Relaxed structures: amorphous Ge14Sb9Se60.8Te16.2

A learned potential made each cell by melting and quenching, and set its density. DFT then relaxed only the atoms.

A cell of the glass (Ge11Sb8Se49Te13), relaxed in r2SCAN-D3:
81
Lattice="13.7995 0 0 0 13.7995 0 0 0 13.7995" pbc="T T T"
Se 9.537 11.912 0.235
Se 2.551 1.582 0.326
Se 3.049 11.558 0.494
Ge 8.237 0.083 0.611
Te 3.829 9.114 0.843
Ge 7.421 10.962 0.835
Se 12.742 2.917 1.176
Se 4.025 3.044 1.437
Te 11.414 7.693 1.454
Se 2.779 4.999 1.63
Se 6.379 12.905 1.743
Se 13.396 13.213 1.732
Ge 0.729 1.496 1.905
Se 9.089 1.835 1.949
Se 12 10.073 2.155
Se 7.503 9.109 2.319
Se 10.034 4.861 2.664
Se 0.469 9.688 2.838
Ge 12.038 3.788 3.272
Se 3.66 8.533 3.277
Te 3.303 12.645 3.329
Ge 0.8 11.973 3.383
Se 10.328 12.363 3.693
Ge 1.785 4.41 3.758
Sb 5.68 10.111 3.928
Ge 9.801 0.849 4.01
Se 1.516 2.074 4.045
Se 6.609 5.479 4.042
Se 13.504 5.505 4.048
Se 11.598 2.17 4.949
Sb 5.256 3.451 4.99
Sb 8.972 5.183 5.042
Se 9.386 7.762 5.003
Se 3.207 5.004 5.537
Se 13.694 12.536 5.512
Se 3.672 13.385 5.809
Se 8.279 1.105 5.854
Se 6.333 8.919 6.184
Te 10.271 11.707 6.193
Te 7.643 12.456 6.32
Se 2.262 9.749 6.382
Ge 1.912 12.075 6.659
Sb 11.155 8.088 6.838
Se 11.563 5.573 7.365
Ge 4.38 9.444 7.45
Te 6.138 3.733 7.647
Se 0.825 3.494 7.754
Te 0.275 5.93 7.852
Se 6.025 1.35 8.479
Te 11.553 1.081 8.815
Te 3.58 7.422 8.836
Se 5.054 11.297 8.753
Se 1.32 12.816 8.812
Se 9.627 8.286 8.923
Se 5.828 6.479 9.542
Sb 3.636 1.688 9.592
Se 9.496 2.33 9.559
Ge 13.47 2.746 9.735
Te 10.359 10.612 9.756
Ge 3.153 11.842 10.036
Se 12.861 10.072 10.144
Se 11.862 13.2 10.788
Te 12.585 7.508 10.937
Se 12.406 4.396 11.017
Se 8.288 4.872 11.052
Se 2.958 5.068 11.234
Se 2.272 9.942 11.175
Se 1.015 1.726 11.327
Se 4.086 13.567 11.326
Se 4.527 3.324 11.394
Se 7.412 9.195 11.488
Sb 5.624 7.364 11.959
Sb 9.598 2.749 12.193
Se 7.457 1.263 12.524
Sb 0.847 4.241 12.555
Se 0.636 7.183 12.558
Se 6.248 10.903 12.551
Se 11.496 0.637 12.692
Te 10.409 7.906 12.792
Te 0.906 11.28 12.884
Se 7.073 5.477 12.984

A cell of the glass (Ge11Sb6Se48Te13), relaxed in r2SCAN-D3:
78
Lattice="13.6269 0 0 0 13.6269 0 0 0 13.6269" pbc="T T T"
Ge 3.27 4.837 0.168
Sb 6.579 3.512 0.448
Se 4.358 10.022 0.409
Sb 1.873 1.72 0.505
Se 12.906 2.035 0.511
Se 5.328 5.829 0.69
Se 12.99 5.788 0.873
Te 8.648 9.397 0.908
Se 4.762 0.075 1.468
Te 11.032 4.607 2.043
Se 2.425 3.697 2.085
Se 1.9 8.269 2.364
Se 5.63 9.878 2.366
Se 2.484 12.557 2.37
Se 8.024 7.513 2.63
Se 7.916 3.682 2.704
Ge 13.52 7.068 2.791
Se 7.782 13.298 2.782
Se 11.705 8.55 3.131
Ge 10.159 6.742 3.272
Se 11.404 0.032 3.466
Sb 4.755 12.093 3.597
Se 0.643 11.436 3.74
Ge 7.394 1.747 4.013
Se 9.562 12.395 4.047
Se 5.031 1.721 4.563
Te 2.156 9.482 4.597
Se 0.195 5.688 4.715
Se 0.598 1.587 4.78
Se 3.577 5.95 5.002
Te 6.057 5.799 5.116
Te 11.515 1.894 5.283
Se 9.851 6.134 5.564
Te 7.221 10.121 5.592
Ge 0.772 13.064 5.625
Se 8.744 1.932 5.861
Ge 12.114 6.264 6.26
Se 6.755 12.435 6.551
Se 2.819 12.521 6.68
Te 2.896 4.147 6.883
Te 5.134 2.722 6.967
Se 12.728 8.414 7.132
Te 5.099 9.011 7.057
Se 12.754 12.378 7.173
Se 6.246 6.829 7.491
Se 12.617 4.385 7.635
Sb 1.197 12.087 8.756
Se 9.354 8.73 8.929
Se 9.175 4.778 9.017
Sb 6.983 11.711 9.03
Te 2.251 8.302 9.191
Se 9.047 1.416 9.275
Ge 11.672 8.555 9.259
Se 9.333 12.722 9.507
Ge 11.466 4.84 9.645
Se 5.485 0.092 9.656
Se 1.286 0.878 9.764
Sb 12.366 1.018 10.368
Se 5.971 3.591 10.415
Te 2.625 5.842 10.392
Se 3.809 9.87 10.394
Se 12.233 10.589 10.428
Ge 7.116 1.477 10.718
Se 12.247 6.808 10.755
Ge 7.751 5.074 10.938
Se 6.668 7.204 11.02
Ge 8.605 8.581 11.208
Se 12.348 3.444 11.314
Se 2.237 11.131 11.845
Se 8.016 10.741 12.022
Se 3.076 3.062 12.204
Te 0.203 9.804 12.299
Se 7.666 0.75 12.827
Se 2.005 6.631 12.811
Se 12.423 0.134 12.869
Se 8.74 4.518 12.981
Se 10.17 8.015 12.954
Te 5.712 12.105 13.205

A cell of the glass (Ge11Sb8Se49Te13), relaxed in r2SCAN-D3:
81
Lattice="13.7995 0 0 0 13.7995 0 0 0 13.7995" pbc="T T T"
Se 13.224 11.151 0.026
Se 2.958 6.411 0.064
Se 6.946 7.052 0.293
Se 10.77 8.086 0.389
Sb 13.121 7.042 0.924
Se 3.055 10.243 0.877
Te 5.695 13.389 1.064
Se 9.628 4.56 1.277
Ge 11.493 10.142 1.302
Se 1.813 0.043 1.38
Se 12.562 2.465 1.625
Se 6.098 3.405 1.573
Te 9.232 11.445 1.671
Sb 1.067 11.472 2.041
Ge 4.773 11.264 2.178
Se 8.936 0.974 2.581
Se 6.538 9.728 2.645
Ge 0.281 1.136 2.822
Se 12.337 5.793 3.098
Sb 8.248 3.469 3.171
Se 2.249 4.038 3.179
Ge 11.071 1.701 3.328
Se 1.878 7.711 3.481
Se 12.354 9.636 3.455
Se 5.118 8.324 3.888
Ge 0.707 5.694 4.02
Se 12.442 13.596 3.967
Se 7.046 5.64 4.092
Se 9.485 11.675 4.243
Se 3.883 11.932 4.313
Se 1.483 2.271 4.511
Sb 10.012 9.128 4.49
Se 5.814 2.053 4.61
Se 10.417 3.415 4.826
Te 1.177 9.313 5.309
Ge 4.701 9.991 5.519
Sb 6.717 13.409 5.455
Se 7.983 6.248 6.099
Se 0.538 5.551 6.372
Te 9.255 0.25 6.594
Se 6.769 10.472 6.621
Ge 5.213 2.318 6.867
Te 3.041 5.574 6.855
Te 11.387 9.092 6.946
Se 3.101 9.025 6.984
Se 1.488 12.554 7.1
Sb 12.633 12.673 7.197
Se 5.193 0.05 7.546
Se 3.086 3.082 7.494
Se 12.497 1.444 7.752
Se 6.396 5.621 7.75
Se 6.893 3.383 8.198
Se 10.21 4.818 8.524
Te 9.57 8.594 8.916
Se 8.896 0.612 9.12
Sb 6.303 11.07 9.16
Te 2.151 11.647 9.39
Se 12.32 4.503 9.514
Ge 11.281 0.6 9.596
Se 8.871 10.979 9.586
Te 1.452 7.029 9.721
Se 12.156 12.19 9.746
Se 5.648 8.63 9.751
Se 1.487 4.631 10.45
Se 8.982 4.524 10.493
Te 1.442 13.705 10.979
Se 5.122 5.421 11.129
Te 3.927 1.229 11.169
Se 13.366 8.056 11.221
Ge 12.09 6.051 11.345
Se 9.718 6.468 11.642
Se 11.622 1.708 11.67
Se 4.573 9.256 11.79
Ge 3.11 4.72 12.191
Se 8.298 0.503 12.418
Te 6.962 12.174 12.681
Ge 5.001 7.108 12.8
Te 10.713 13.643 13.128
Se 3.353 2.591 13.214
Se 12.826 4.911 13.271
Sb 7.538 4.529 13.566

A cell of the glass (Ge12Sb8Se50Te13), relaxed in r2SCAN-D3:
83
Lattice="13.9017 0 0 0 13.9017 0 0 0 13.9017" pbc="T T T"
Se 5.479 5.062 0.34
Sb 8.953 13.831 0.374
Te 12.045 5.555 1.214
Se 2.116 3.841 1.263
Se 5.442 8.369 1.378
Se 10.852 12.013 1.444
Se 2.832 0.094 1.634
Se 3.132 7.871 1.613
Te 2.965 11.472 1.557
Ge 3.679 5.537 1.79
Se 6.827 12.759 1.812
Se 13.082 1.658 2.641
Te 8.111 5.381 2.592
Se 9.297 1.566 2.702
Se 8.686 9.067 2.748
Se 5.383 2.104 2.796
Te 0.11 6.508 2.842
Ge 1.104 0.453 3.298
Ge 7.23 0.655 3.323
Sb 6.548 7.872 3.707
Ge 6.197 4.025 3.835
Se 0.144 12.24 3.829
Te 12.67 8.723 3.856
Te 8.597 11.262 3.957
Te 4.313 12.076 3.95
Sb 11.812 13.753 4.038
Se 4.303 5.45 4.089
Se 4.758 9.737 4.921
Se 2.251 1.442 5.135
Se 11.03 3.932 5.139
Ge 8.979 5.109 5.073
Se 10.613 10.981 5.679
Te 6.575 0.037 5.813
Se 7.155 3.862 5.988
Te 0.27 2.604 6.191
Se 9.407 7.117 6.224
Ge 13.638 8.524 6.269
Se 0.441 6.274 6.439
Se 12.581 0.651 6.574
Se 1.656 9.839 6.622
Te 0.403 12.081 6.819
Te 8.994 0.383 7.053
Te 6.392 9.902 7.086
Se 10.788 3.612 7.444
Se 5.317 7.543 7.383
Se 9.624 11.893 7.624
Se 3.315 4.59 7.776
Se 12.042 9.136 7.992
Se 4.04 12.714 8.198
Sb 10.201 5.995 8.465
Sb 1.565 6.365 8.764
Se 7.869 5.048 9.24
Ge 6.743 7.091 9.228
Se 8.186 9.036 9.343
Se 13.572 4.647 9.435
Se 0.152 12.325 9.561
Ge 3.205 3.341 9.731
Se 1.612 1.575 9.827
Se 13.328 8.421 9.821
Ge 3.59 0.286 9.977
Se 5.188 2.088 9.97
Se 3.013 9.293 10.085
Sb 4.833 11.138 10.133
Ge 0.9 10.307 10.421
Se 10.806 3.691 10.983
Se 5.661 7.312 11.328
Se 2.851 4.812 11.579
Ge 7.515 8.755 11.712
Se 11.271 10.658 11.822
Sb 13.289 4.142 11.945
Se 3.824 12.835 11.872
Se 7.942 12.496 12.074
Se 9.414 7.595 12.563
Te 7.679 2.134 12.734
Se 11.059 0.672 12.754
Se 0.864 10.379 12.848
Se 9.413 3.926 12.897
Se 12.729 6.508 12.863
Se 6.763 10.692 12.937
Se 0.339 12.618 13.194
Sb 3.902 3.193 13.331
Ge 11.879 12.461 13.263
Se 10.294 9.458 13.663

A cell of the glass (Ge11Sb6Se48Te13), relaxed in r2SCAN-D3:
78
Lattice="13.6269 0 0 0 13.6269 0 0 0 13.6269" pbc="T T T"
Se 9.093 10.652 0.804
Se 9.038 1.176 0.865
Te 1.33 2.471 0.938
Se 4.406 9.996 1.12
Te 1.651 7.436 1.168
Se 13.584 9.251 1.482
Se 7.533 7.854 2.013
Se 7.766 3.953 2.518
Se 4.748 1.835 2.608
Se 11.777 8.193 2.667
Ge 10.452 10.154 2.711
Se 2.863 3.273 2.788
Se 11.71 12.143 2.906
Se 7.034 13.046 2.924
Se 3.562 13.421 2.902
Te 6.511 6.007 3.478
Se 0.236 5.155 3.662
Se 11.098 2.414 4.147
Sb 0.349 11.643 4.12
Ge 9.147 3.769 4.427
Se 8.887 9.714 4.403
Ge 5.215 12.579 4.38
Se 8.78 13.518 4.413
Se 4.753 10.319 4.728
Ge 12.096 4.373 5.043
Se 10.184 5.813 5.043
Se 1.409 6.47 5.237
Se 13.146 9.703 5.587
Se 13.49 13.537 5.835
Ge 7.626 0.935 6.218
Se 4.799 6.356 6.264
Se 5.357 0.232 6.358
Se 7.895 3.275 6.4
Sb 10.319 10.912 6.358
Se 3.14 2.979 6.492
Ge 1.561 4.733 6.875
Te 6.442 7.981 7.031
Se 1.734 12.778 7
Se 13.005 3.883 7.16
Se 2.724 8.697 7.288
Sb 4.651 10.34 7.341
Se 10.312 8.513 7.474
Sb 0.797 10.434 7.928
Se 8.206 11.442 7.903
Se 8.711 0.087 8.14
Ge 3.582 3.397 8.803
Se 12.058 11.494 8.878
Se 2.193 5.308 9.106
Se 5.907 3.689 9.165
Se 13.583 8.128 9.22
Te 9.034 6.336 9.336
Ge 11.495 9.269 9.377
Se 11.007 2.317 9.466
Se 6.848 7.717 9.581
Se 12.857 1.047 10.062
Se 2.011 11.284 10.117
Se 4.799 0.059 10.214
Te 2.76 1.554 10.457
Te 11.567 4.615 10.5
Se 5.769 4.688 11.293
Se 9.633 12.753 11.289
Se 3.591 7.898 11.37
Se 10.392 8.844 11.447
Se 6.262 10.827 11.49
Te 9.041 4.66 11.588
Sb 1.398 9.31 11.611
Ge 11.669 0.166 11.944
Se 1.686 4.117 12.647
Ge 10.534 10.932 12.555
Sb 5.101 12.826 12.64
Se 7.429 1.332 12.726
Ge 5.194 9.038 12.693
Se 12.699 11.87 12.92
Te 0.007 5.985 13.036
Te 5.487 2.952 13.2
Te 7.001 7.252 13.205
Te 2.633 11.337 13.506
Te 11.149 2.168 13.568

A cell of the glass (Ge11Sb8Se49Te13), relaxed in r2SCAN-D3:
81
Lattice="13.7995 0 0 0 13.7995 0 0 0 13.7995" pbc="T T T"
Sb 12.55 3.408 0.011
Se 11.588 12.904 0.192
Ge 2.998 0.848 0.738
Se 11.283 5.476 1.048
Se 4.321 6.01 1.019
Se 4.12 12.56 0.979
Se 11.975 9.187 1.148
Te 6.965 0.71 1.276
Te 4.154 8.522 1.41
Sb 13.424 11.286 1.528
Sb 0.246 7.716 1.633
Se 9.206 1.649 1.959
Se 6.541 9.238 2.006
Ge 10.407 13.393 2.132
Se 7.482 4.757 2.278
Se 13.315 2.923 2.521
Se 9.056 11.486 2.637
Se 2.513 1.358 2.97
Se 1.418 9.539 2.972
Ge 11.963 4.719 3.192
Te 4.995 5.19 3.345
Se 9.534 7.51 3.463
Sb 4.054 13.145 3.585
Se 6.262 0.699 3.746
Se 2.272 5.02 3.966
Te 11.941 0.112 4.198
Ge 8.629 5.445 4.194
Se 13.178 6.581 4.228
Te 5.949 10.19 4.346
Se 10.399 3.99 4.82
Ge 9.693 11.137 4.887
Ge 11.251 7.787 5.062
Se 11.871 10.078 5.079
Se 1.045 12.287 5.442
Se 0.801 2.134 5.69
Se 7.904 9.866 5.906
Se 10.227 13.212 5.925
Se 7.113 5.7 6.025
Ge 2.038 5.278 6.248
Se 4.052 1.114 6.678
Se 7.875 1.968 6.754
Se 0.041 4.039 6.818
Te 2.685 11.086 7.024
Se 1.63 7.435 7.241
Se 10.957 7.136 7.305
Te 0.279 0.198 7.438
Se 3.94 4.651 7.528
Te 8.098 4.245 7.857
Ge 6.061 1.081 7.996
Ge 2.858 13.432 8.141
Se 5.212 8.385 8.414
Sb 12.074 9.349 8.365
Ge 3.489 6.745 8.541
Se 9.724 10.474 8.532
Se 6.486 12.699 8.768
Se 13.448 12.088 9.627
Te 13.421 2.219 9.655
Se 8.551 7.095 9.762
Se 5.707 2.294 10.001
Ge 6.378 7.745 10.391
Se 2.979 13.444 10.447
Te 11.93 0.075 10.489
Se 9.465 11.65 10.537
Se 3.094 6.369 10.86
Se 11.83 8.845 10.947
Te 9.262 2.53 11.052
Sb 5.73 13.724 11.061
Se 11.493 4.998 11.194
Se 5.351 5.739 11.206
Te 13.398 6.954 11.508
Sb 2.131 2.616 11.754
Se 6.238 9.719 11.808
Sb 9.514 6.4 12.119
Se 8.363 0.495 12.196
Te 8.636 10.16 12.463
Se 8.111 4.215 12.59
Se 1.523 8.749 13.031
Se 0.962 10.98 12.997
Se 1.003 4.581 13.184
Se 0.987 0.806 13.262
Se 4.341 2.394 13.351
